Relaxed structures: NbSi2 on ZnSe(110)

The contact is strained to fit the semiconductor's face, in one or more orientations, and the learned potential PET-MAD chose the terminations. DFT then relaxed each cell, with the semiconductor's middle held.

A periodic cell with two interfaces (Nb33Se54Si57Zn47), relaxed in r2SCAN:
191
Lattice="8.0145 0 0 0 11.3342 0 -0.1219 2.662 40.9879" pbc="T T T"
Zn 2.004 2.834 0
Zn 6.011 2.834 0
Se 0 4.25 0
Se 4.007 4.25 0
Zn 2.004 8.501 0
Zn 6.011 8.501 0
Se 0 9.917 0
Se 4.007 9.917 0
Se 2.004 1.417 2.004
Se 6.011 1.417 2.004
Zn 0 5.667 2.004
Zn 4.007 5.667 2.004
Se 2.004 7.084 2.004
Se 6.011 7.084 2.004
Zn 0 11.334 2.004
Zn 4.007 11.334 2.004
Zn 2.004 2.834 4.007
Zn 6.011 2.834 4.007
Se 0 4.25 4.007
Se 4.007 4.25 4.007
Zn 2.004 8.501 4.007
Zn 6.011 8.501 4.007
Se 0 9.917 4.007
Se 4.007 9.917 4.007
Se 2.004 1.417 6.011
Se 6.011 1.417 6.011
Zn 0 5.667 6.011
Zn 4.007 5.667 6.011
Se 2.004 7.084 6.011
Se 6.011 7.084 6.011
Zn 0 11.334 6.011
Zn 4.007 11.334 6.011
Zn 6.039 2.919 7.918
Zn 1.94 2.79 8.034
Se 3.962 4.194 7.954
Se 0.026 4.291 8.001
Se 7.97 9.839 7.998
Zn 5.961 8.42 8.058
Zn 2.032 8.53 8.05
Se 4.015 9.956 8.111
Zn 4.095 5.732 9.786
Se 5.988 1.551 9.897
Zn 7.831 11.257 9.942
Se 1.82 1.314 9.978
Zn 7.98 5.718 9.985
Se 6.017 7.115 10.08
Zn 3.991 11.492 10.064
Se 2.075 7.058 10.154
Se 3.477 3.926 11.846
Zn 5.673 3.004 11.877
Se 7.787 4.286 12.012
Zn 1.303 2.329 12.162
Se 7.68 10.541 12.312
Se 4.247 11.261 12.544
Si 2.294 7.415 12.644
Se 4.753 7.385 13.086
Nb 6.306 1.176 13.976
Nb 3.407 2.049 13.998
Nb 0.673 5.837 14.044
Nb 3.619 5.275 14.055
Nb 0.91 9.037 14.073
Nb 5.879 9.631 14.088
Si 0.821 1.72 14.634
Si 3.365 9.388 14.825
Si 6.204 5.43 14.867
Si 5.088 3.313 15.307
Si 1.923 3.847 15.356
Si 7.291 7.647 15.387
Si 2.286 7.188 15.476
Si 7.65 10.918 15.493
Si 4.58 11.446 15.51
Nb 4.78 7.404 16.012
Nb 7.5 3.597 16.158
Nb 2.108 11.196 16.153
Si 6.371 1.367 16.727
Si 3.246 2.133 16.695
Si 3.701 5.137 16.716
Si 0.548 5.863 16.741
Si 1.01 8.939 16.765
Si 5.885 9.622 16.757
Si 0.8 1.731 17.447
Si 6.122 5.517 17.417
Si 3.454 9.28 17.437
Nb 5.011 3.308 18.194
Nb 1.907 3.953 18.188
Nb 2.326 7.073 18.21
Nb 7.247 7.712 18.207
Nb 7.68 10.847 18.207
Nb 4.578 11.497 18.203
Si 7.464 3.618 18.95
Si 4.788 7.392 18.961
Si 2.123 11.181 18.957
Si 6.319 1.454 19.635
Si 3.266 2.014 19.63
Si 3.646 5.227 19.639
Si 5.934 9.561 19.632
Si 0.592 5.785 19.655
Si 0.967 9.001 19.652
Nb 0.784 1.733 20.294
Nb 6.126 5.505 20.288
Nb 3.454 9.282 20.297
Si 5.035 3.264 20.943
Si 1.873 3.976 20.948
Si 7.217 7.749 20.95
Si 7.705 10.82 20.939
Si 4.543 11.533 20.94
Si 2.362 7.038 20.959
Si 7.461 3.622 21.633
Si 4.787 7.388 21.627
Si 2.123 11.177 21.619
Nb 3.248 2.054 22.382
Nb 3.66 5.184 22.394
Nb 0.573 5.826 22.416
Nb 0.995 8.966 22.391
Nb 5.913 9.606 22.367
Nb 6.327 12.747 22.379
Si 0.786 1.731 23.14
Si 3.459 9.278 23.13
Si 6.117 5.5 23.174
Si 7.265 7.662 23.846
Si 7.667 10.896 23.803
Si 4.574 11.456 23.842
Si 4.976 3.33 23.87
Si 1.93 3.906 23.858
Si 2.298 7.137 23.902
Nb 2.108 11.185 24.433
Nb 7.463 3.604 24.462
Nb 4.791 7.392 24.455
Si 5.872 9.702 25.024
Si 3.212 2.071 25.132
Si 1.018 8.896 25.145
Si 6.368 12.681 25.102
Si 3.706 5.18 25.153
Si 0.506 5.853 25.245
Si 0.8 1.689 25.735
Si 6.09 5.538 25.834
Nb 1.987 3.9 26.55
Nb 7.215 7.825 26.545
Si 4.162 8.871 26.473
Nb 7.615 10.807 26.491
Nb 4.959 3.268 26.632
Nb 2.251 7.069 26.632
Nb 4.633 11.529 26.584
Si 2.185 10.12 26.881
Si 7.518 3.532 27.194
Se 3.579 5.322 28.137
Se 5.801 9.537 28.087
Se 3.237 1.993 28.242
Se 6.653 12.769 28.16
Se 0.473 7.245 28.754
Zn 0.882 4.875 28.916
Zn 3.819 2.742 30.711
Se 5.816 4.167 30.78
Se 2.014 9.91 30.833
Se 1.694 4.011 31.031
Zn 0.074 8.516 31.124
Se 6.034 9.814 31.102
Zn 7.634 2.876 31.494
Zn 3.964 8.734 31.473
Zn 5.864 5.423 32.881
Zn 1.98 11.136 32.912
Se 3.886 12.681 32.859
Zn 1.828 5.518 32.987
Se 3.87 6.865 32.983
Se 7.863 6.901 32.958
Zn 5.837 11.211 33.026
Se 7.91 12.491 33.071
Zn 3.885 2.662 34.977
Zn 7.893 2.662 34.977
Se 1.882 4.079 34.977
Se 5.889 4.079 34.977
Zn 3.885 8.329 34.977
Zn 7.893 8.329 34.977
Se 1.882 9.746 34.977
Se 5.889 9.746 34.977
Zn 1.882 5.496 36.981
Zn 5.889 5.496 36.981
Se 3.885 6.912 36.981
Se 7.893 6.912 36.981
Zn 1.882 11.163 36.981
Zn 5.889 11.163 36.981
Se 3.885 12.579 36.981
Se 7.893 12.579 36.981
Zn 3.885 2.662 38.984
Zn 7.893 2.662 38.984
Se 1.882 4.079 38.984
Se 5.889 4.079 38.984
Zn 3.885 8.329 38.984
Zn 7.893 8.329 38.984
Se 1.882 9.746 38.984
Se 5.889 9.746 38.984

A periodic cell with two interfaces (Nb24Se39Si41Zn34), relaxed in r2SCAN:
138
Lattice="4.0073 5.6671 0 -8.0145 5.6671 0 3.8105 0.3985 39.6521" pbc="T T T"
Zn -2.004 2.834 0
Zn 2.004 2.834 0
Se -4.007 4.25 0
Se 0 4.25 0
Zn -2.004 8.501 0
Se -4.007 9.918 0
Zn -4.007 5.667 2.004
Zn 0 5.667 2.004
Zn 4.007 5.667 2.004
Se -6.011 7.084 2.004
Se -2.004 7.084 2.004
Se 2.004 7.084 2.004
Zn -2.004 2.834 4.007
Zn 2.004 2.834 4.007
Se -4.007 4.25 4.007
Se 0 4.25 4.007
Zn -2.004 8.501 4.007
Se -4.007 9.918 4.007
Zn -4.007 5.667 6.011
Zn 0 5.667 6.011
Zn 4.007 5.667 6.011
Se -6.011 7.084 6.011
Se -2.004 7.084 6.011
Se 2.004 7.084 6.011
Se -3.999 4.111 7.835
Zn 1.994 2.836 8.037
Se 0.023 4.267 8.028
Zn -2.06 8.501 8.006
Zn -1.94 2.79 8.07
Se -4.036 9.945 8.061
Zn -4.057 5.661 9.643
Se -2.052 6.971 9.909
Zn 0.062 5.744 10.014
Zn 3.987 5.769 10.027
Se -5.969 7.059 10.084
Se 2.008 7.226 10.223
Se -4.358 4.053 11.472
Se 0.219 4.015 11.772
Se -3.859 9.872 12.048
Zn -2.226 7.925 12.179
Nb -2.082 3.196 12.614
Nb -6.003 5.969 12.728
Si 2.078 2.746 13.461
Si -1.977 5.679 13.494
Si 1.518 6.377 13.55
Si -0.137 1.663 13.878
Si -4.192 4.508 13.97
Nb 0.103 4.266 14.52
Nb 3.436 4.803 14.581
Nb -0.489 7.609 14.645
Nb -3.932 7.041 14.669
Si -2.179 3.116 15.397
Si -6.225 5.86 15.388
Si -2.541 9.033 15.872
Si 2.216 2.806 16.048
Si -1.816 5.648 16.036
Si 1.409 6.186 16.031
Nb -0.186 1.674 16.647
Nb -4.196 4.512 16.722
Si 0.091 4.293 17.318
Si 3.547 4.696 17.3
Si -3.915 7.134 17.32
Si -0.496 7.552 17.312
Si -2.198 3.073 17.993
Si -6.202 5.924 17.979
Nb 2.135 2.845 18.709
Nb -1.864 5.666 18.705
Nb 1.485 6.157 18.7
Nb -2.524 9 18.689
Si -0.193 1.656 19.435
Si -4.2 4.49 19.455
Si 0.188 4.215 20.073
Si 3.439 4.769 20.072
Si -3.813 7.08 20.099
Si -0.567 7.598 20.092
Nb 5.826 5.917 20.745
Nb 1.812 8.746 20.747
Si 2.102 2.882 21.413
Si -1.913 5.71 21.421
Si 1.528 6.114 21.401
Si -2.479 8.948 21.412
Si 3.82 7.334 22.035
Si -0.192 10.17 22.056
Nb 0.112 4.258 22.756
Nb 3.513 4.741 22.762
Nb -3.846 7.086 22.826
Nb -0.541 7.573 22.814
Si 5.843 5.909 23.54
Si 1.783 8.76 23.523
Si 2.221 2.815 24.173
Si -1.838 5.659 24.2
Si 1.414 6.17 24.164
Si -2.552 9.001 24.216
Nb 3.82 7.334 24.759
Nb -0.19 10.183 24.97
Si 0.105 4.255 25.423
Si 3.522 4.749 25.444
Si -3.981 7.204 25.606
Si -0.415 7.482 25.587
Si 1.922 8.661 26.018
Si 5.701 6 26.063
Nb -1.841 5.591 26.82
Nb 1.518 5.969 26.833
Nb 2.084 3.013 26.872
Nb -2.526 9.066 26.858
Se -0.12 10.067 27.773
Se 3.6 4.637 28.226
Se -0.038 4.322 28.25
Se -2.22 7.476 29.32
Se 1.839 1.812 29.507
Se 1.788 7.542 29.524
Zn -4.226 6.069 29.602
Zn -0.146 6.168 29.871
Zn 3.786 6.284 30.006
Zn 1.825 3.199 31.565
Zn -2.172 8.841 31.552
Zn 1.773 8.89 31.607
Se -0.206 10.311 31.611
Se -0.208 4.608 31.735
Se 3.841 4.587 31.743
Se 1.807 1.815 33.641
Zn -4.204 6.066 33.641
Zn -0.197 6.066 33.641
Zn 3.81 6.066 33.641
Se -2.2 7.482 33.641
Se 1.807 7.482 33.641
Zn 1.807 3.232 35.645
Se -0.197 4.649 35.645
Se 3.81 4.649 35.645
Zn -2.2 8.899 35.645
Zn 1.807 8.899 35.645
Se -0.197 10.316 35.645
Se 1.807 1.815 37.648
Zn -4.204 6.066 37.648
Zn -0.197 6.066 37.648
Zn 3.81 6.066 37.648
Se -2.2 7.482 37.648
Se 1.807 7.482 37.648
